Relaxed structures from a DFT study of the aqueous equilibrium [PtCl2(H2O)2] ⇌ [PtCl2(OH)(H2O)]⁻ + H⁺

They can include metastable forms and fragments. Learned potentials proposed many of the starting structures.

A dissolved species (2 Cl, 4 H, 2 O and 1 Pt atoms, singlet), relaxed in B3LYP-D4 in a continuum of water:
9
pbc="F F F"
Pt -0.557 -0.327 -0.288
Cl -2.779 -0.364 0.287
Cl -0.719 -2.147 -1.676
O 1.488 -0.179 -0.779
O -0.315 1.375 0.935
H 2.058 -0.394 -0.017
H -1.168 1.664 1.311
H 0.257 1.192 1.702
H 1.734 -0.818 -1.474

A dissolved species (2 Cl, 4 H, 2 O and 1 Pt atoms, singlet), relaxed in B3LYP-D4 in a continuum of water:
9
pbc="F F F"
Pt 0.696 -0.049 -0.072
Cl 2.298 -1.174 1.125
Cl 2.214 1.281 -1.165
O -0.849 0.895 -1.155
O -0.77 -1.254 0.85
H -1.36 -0.733 1.424
H -0.488 1.469 -1.856
H -0.362 -1.92 1.436
H -1.378 1.484 -0.587

A dissolved species (2 Cl, 4 H, 2 O and 1 Pt atoms, singlet), relaxed in B3LYP-D4 in a continuum of water:
9
pbc="F F F"
Pt 0.018 -0.15 -0.03
Cl -1.012 0.156 -2.107
Cl 1.044 -0.448 2.05
O -1.787 -0.581 0.842
O 1.833 0.192 -0.919
H 2.336 0.909 -0.487
H -1.7 -0.657 1.812
H -2.456 0.113 0.688
H 1.724 0.466 -1.849

A dissolved species (2 Cl, 4 H, 2 O and 1 Pt atoms, singlet), relaxed in B3LYP-D4 in a continuum of water:
9
pbc="F F F"
Pt -0.156 -0.008 -0.057
Cl 0.529 1.219 -1.924
Cl -0.82 -1.236 1.817
O 0.247 -1.761 -1.04
O -0.649 1.74 0.892
H 0.41 -2.498 -0.421
H 1.041 -1.7 -1.604
H -0.191 2.509 0.501
H -0.41 1.736 1.838

A dissolved species with 12 outer waters (2 Cl, 28 H, 14 O and 1 Pt atoms, singlet), relaxed in B3LYP-D4 in a continuum of water:
45
pbc="F F F"
Pt -2.194 -0.585 0.148
Cl -4.003 -1.364 1.361
Cl -2.388 -2.252 -1.449
O -0.496 0.174 -0.768
O -1.83 0.914 1.53
H 0.255 -0.055 -0.129
H -2.636 1.447 1.795
H -1.36 0.54 2.324
H -0.211 -0.194 -1.657
O 1.331 -0.533 0.949
H 2.136 -0.004 0.736
H 1.008 -0.301 1.845
O 3.366 0.816 -0.24
H 3.974 1.485 0.11
H 2.878 1.251 -0.992
O -3.155 3.587 -0.57
H -2.198 3.398 -0.722
H -3.241 4.548 -0.658
O 0.665 -0.605 -2.995
H 0.176 -0.814 -3.805
H 1.163 -1.434 -2.74
O -0.466 2.92 -0.955
H -0.038 3.244 -0.148
H -0.531 1.945 -0.827
O -0.247 -0.348 3.253
H -0.118 -0.178 4.197
H -0.569 -1.284 3.175
O 0.39 -3.071 0.257
H 0.765 -2.194 0.499
H -0.404 -2.859 -0.27
O -3.864 2.54 1.852
H -4.725 2.105 1.754
H -3.686 2.97 0.975
O 1.941 1.815 -2.33
H 1.523 0.99 -2.664
H 1.196 2.33 -1.964
O 2.012 -2.755 -2.124
H 2.857 -2.372 -1.781
H 1.507 -3.005 -1.322
O 4.334 -1.571 -1.229
H 4.75 -2.053 -0.498
H 4.055 -0.707 -0.84
O -1.199 -2.851 2.692
H -0.661 -3.052 1.896
H -2.062 -2.577 2.329

A dissolved species (2 Cl, 3 H, 2 O and 1 Pt atoms, charge -1, singlet), relaxed in B3LYP-D4 in a continuum of water:
8
pbc="F F F"
Pt -0.148 0.325 0.117
Cl -0.113 1.405 -1.971
Cl -0.156 -0.794 2.176
O 1.17 -1.121 -0.706
O -1.354 1.717 0.869
H 0.826 -2.027 -0.617
H -1.498 1.469 1.795
H 1.272 -0.974 -1.664

A dissolved species (2 Cl, 3 H, 2 O and 1 Pt atoms, charge -1, singlet), relaxed in B3LYP-D4 in a continuum of water:
8
pbc="F F F"
Pt 0.358 -0.114 -0.095
Cl 0.743 1.743 1.28
Cl -0.092 -1.973 -1.464
O 2.241 -0.047 -0.737
O -1.642 -0.242 0.601
H 2.651 0.701 -0.277
H -2.21 -0.701 -0.043
H -2.049 0.633 0.735

A dissolved species (2 Cl, 1 H, 1 O and 1 Pt atoms, charge -1, singlet), relaxed in B3LYP-D4 in a continuum of water:
5
pbc="F F F"
Pt 0.62 -0.322 -0.389
Cl 0.615 1.863 -1.186
Cl 0.838 -2.549 0.248
O -0.926 0.036 0.739
H -1.147 0.972 0.587

A dissolved species (2 Cl, 3 H, 2 O and 1 Pt atoms, charge -1, singlet), relaxed in B3LYP-D4 in a continuum of water:
8
pbc="F F F"
Pt 0.36 -0.089 -0.081
Cl 0.74 1.774 1.288
Cl -0.081 -1.956 -1.443
O 2.246 -0.016 -0.71
O -1.646 -0.222 0.601
H 2.652 0.728 -0.24
H -2.151 -0.845 0.046
H -2.119 0.626 0.539

A dissolved species with 12 outer waters (2 Cl, 27 H, 14 O and 1 Pt atoms, charge -1, singlet), relaxed in B3LYP-D4 in a continuum of water:
44
pbc="F F F"
Pt -0.537 1.85 0.026
Cl -0.446 2.62 2.244
Cl -0.619 1.031 -2.181
O 1.429 1.477 0.01
O -2.582 2.274 0.024
H 1.801 1.586 0.906
H -3.097 1.468 0.318
H -2.911 2.5 -0.888
O -2.026 -0.157 2.932
H -1.531 0.679 2.824
H -2.693 -0.133 2.206
O 2.438 -0.883 -0.617
H 1.966 -0.018 -0.428
H 3.236 -0.607 -1.122
O -1.072 -3.193 -0.128
H -0.797 -2.852 0.755
H -0.268 -3.125 -0.699
O 4.526 0.295 -2.062
H 4.018 1.147 -2.069
H 4.56 0.014 -2.988
O 2.329 -1.411 2.117
H 1.389 -1.687 2.218
H 2.457 -1.312 1.146
O -3.223 2.851 -2.53
H -2.485 2.294 -2.848
H -4.024 2.413 -2.859
O 3.003 2.568 -1.823
H 2.463 2.747 -2.608
H 2.361 2.212 -1.14
O 1.076 -2.876 -1.815
H 1.591 -2.132 -1.401
H 1.682 -3.632 -1.811
O -2.69 -1.34 -1.254
H -2.076 -0.664 -1.601
H -2.1 -2.028 -0.844
O -0.334 -2.189 2.365
H -0.454 -2.849 3.064
H -0.953 -1.443 2.596
O -3.753 0.011 0.777
H -3.435 -0.561 0.019
H -4.717 -0.075 0.81
O 2.497 1.265 2.775
H 1.595 1.571 2.977
H 2.407 0.293 2.608

A dissolved species with 12 outer waters (2 Cl, 27 H, 14 O and 1 Pt atoms, charge -1, singlet), relaxed in B3LYP-D4 in a continuum of water:
44
pbc="F F F"
Pt -0.853 0.188 1.839
Cl -0.104 2.092 2.98
Cl -1.568 -1.758 0.708
O 0.969 -0.622 2.105
O -2.753 0.979 1.541
H 1.395 -0.141 2.831
H -2.932 1.192 0.567
H -2.918 1.82 2.045
O 0.334 -0.657 -1.751
H 1.08 -0.327 -1.18
H -0.314 -0.996 -1.103
O -3.303 1.458 -0.964
H -3.645 0.57 -1.213
H -2.466 1.567 -1.489
O 2.29 -2.971 1.682
H 1.761 -2.155 1.875
H 1.705 -3.498 1.089
O -1.01 1.713 -2.404
H -0.496 0.898 -2.206
H -0.48 2.457 -2.029
O 0.38 3.838 -1.32
H 1.012 3.482 -0.643
H 0.937 4.29 -1.971
O 2.295 0.154 -0.08
H 3.053 -0.47 -0.156
H 1.82 -0.141 0.752
O -3.105 3.241 2.976
H -3.336 4.006 2.425
H -2.157 3.352 3.172
O 2.033 2.801 0.585
H 1.437 2.674 1.349
H 2.246 1.879 0.3
O 1.463 -3.091 -2.433
H 2.424 -2.975 -2.38
H 1.089 -2.191 -2.267
O 0.522 -4.217 -0.081
H -0.181 -3.584 0.151
H 0.874 -3.878 -0.94
O 4.162 -1.913 -0.008
H 3.523 -2.374 0.597
H 4.152 -2.434 -0.826
O -4.09 -1.191 -1.287
H -3.881 -1.596 -2.143
H -3.363 -1.472 -0.697
